Relaxed structures: P42/mnm SnO2(110) on Pmc21 AlGaN2(010) [wurtzite (10-10)]

3 cells of SnO2(110) on 4 of AlGaN2(010), with [001] along [100]; the film is strained by +0.9% and −2.0% in the plane and +0.9% along its normal. The learned potential PET-MAD placed the film on the substrate, for up to three pairs of terminations. DFT then relaxed up to 6 Å on each side of the interface, with the rest of the substrate held and the rest of the film rigid, and the same atoms of each slab alone.

The strained slab of P42/mnm SnO2(110) alone (72 O and 36 Sn atoms), relaxed in r2SCAN+rVV10:
108
Lattice="3.1415 0 0 0 20.351 0 0 0 33.6" pbc="T T F"
O 3.141 3.78 6.98
O 3.141 10.564 6.98
O 3.141 17.348 6.98
O 1.571 1.651 8.185
Sn 1.57 3.781 8.166
O 1.571 5.911 8.185
O 1.571 8.434 8.185
Sn 1.57 10.565 8.166
O 1.571 12.695 8.185
O 1.571 15.218 8.185
Sn 1.57 17.348 8.166
O 1.571 19.478 8.185
Sn 0 0.389 8.439
Sn 0 7.173 8.439
Sn 0 13.956 8.439
O 3.141 3.781 9.624
O 3.141 10.564 9.624
O 3.141 17.349 9.624
O 0 0.39 10.431
O 0 7.174 10.431
O 0 13.957 10.431
O 1.571 2.448 11.726
Sn 0.001 3.782 11.671
O 1.571 5.116 11.728
O 1.571 9.231 11.726
Sn 0.001 10.566 11.671
O 1.571 11.9 11.728
O 1.571 16.015 11.727
Sn 0.001 17.349 11.671
O 1.571 18.684 11.727
Sn 1.571 0.39 11.765
Sn 1.571 7.174 11.765
Sn 1.571 13.958 11.765
O 0 0.392 13.037
O 0 7.176 13.037
O 0 13.96 13.037
O 0 3.781 13.784
O 0 10.565 13.784
O 0 17.349 13.784
Sn 0 0.391 15.106
O 1.571 1.708 15.106
Sn 1.571 3.783 15.106
O 1.571 5.857 15.105
Sn 0 7.175 15.106
O 1.571 8.492 15.106
Sn 1.571 10.566 15.106
O 1.571 12.641 15.105
Sn 0 13.958 15.106
O 1.571 15.276 15.106
Sn 1.571 17.35 15.106
O 1.571 19.424 15.105
O 0 3.784 16.427
O 0 10.568 16.427
O 0 17.351 16.427
O 0 0.39 17.174
O 0 7.173 17.174
O 0 13.957 17.174
Sn 1.571 0.391 18.496
O 1.571 2.465 18.495
Sn 0 3.783 18.496
O 1.571 5.1 18.497
Sn 1.571 7.175 18.496
O 1.571 9.249 18.495
Sn 0 10.566 18.496
O 1.571 11.884 18.497
Sn 1.571 13.958 18.496
O 1.571 16.033 18.495
Sn 0 17.35 18.496
O 1.571 18.668 18.497
O 0 0.392 19.818
O 0 7.176 19.818
O 0 13.96 19.818
O 0 3.781 20.565
O 0 10.565 20.565
O 0 17.349 20.565
Sn 1.571 3.78 21.836
Sn 1.571 10.564 21.836
Sn 1.571 17.348 21.836
Sn 0 0.388 21.924
O 1.571 1.72 21.878
O 1.571 5.841 21.874
Sn 0 7.172 21.924
O 1.571 8.504 21.878
O 1.571 12.624 21.874
Sn 0 13.956 21.924
O 1.571 15.287 21.878
O 1.571 19.408 21.874
O 0 3.782 23.168
O 0 10.566 23.168
O 0 17.349 23.168
O 3.141 0.387 23.982
O 3.141 7.17 23.982
O 3.141 13.954 23.982
Sn 3.141 3.778 25.166
Sn 3.141 10.561 25.166
Sn 3.141 17.345 25.166
Sn 1.569 0.386 25.432
O 1.571 2.517 25.429
O 1.57 5.037 25.435
Sn 1.569 7.17 25.432
O 1.571 9.301 25.429
O 1.57 11.82 25.435
Sn 1.569 13.953 25.432
O 1.571 16.084 25.429
O 1.57 18.604 25.435
O 3.138 0.389 26.62
O 3.138 7.172 26.62
O 3.138 13.956 26.62
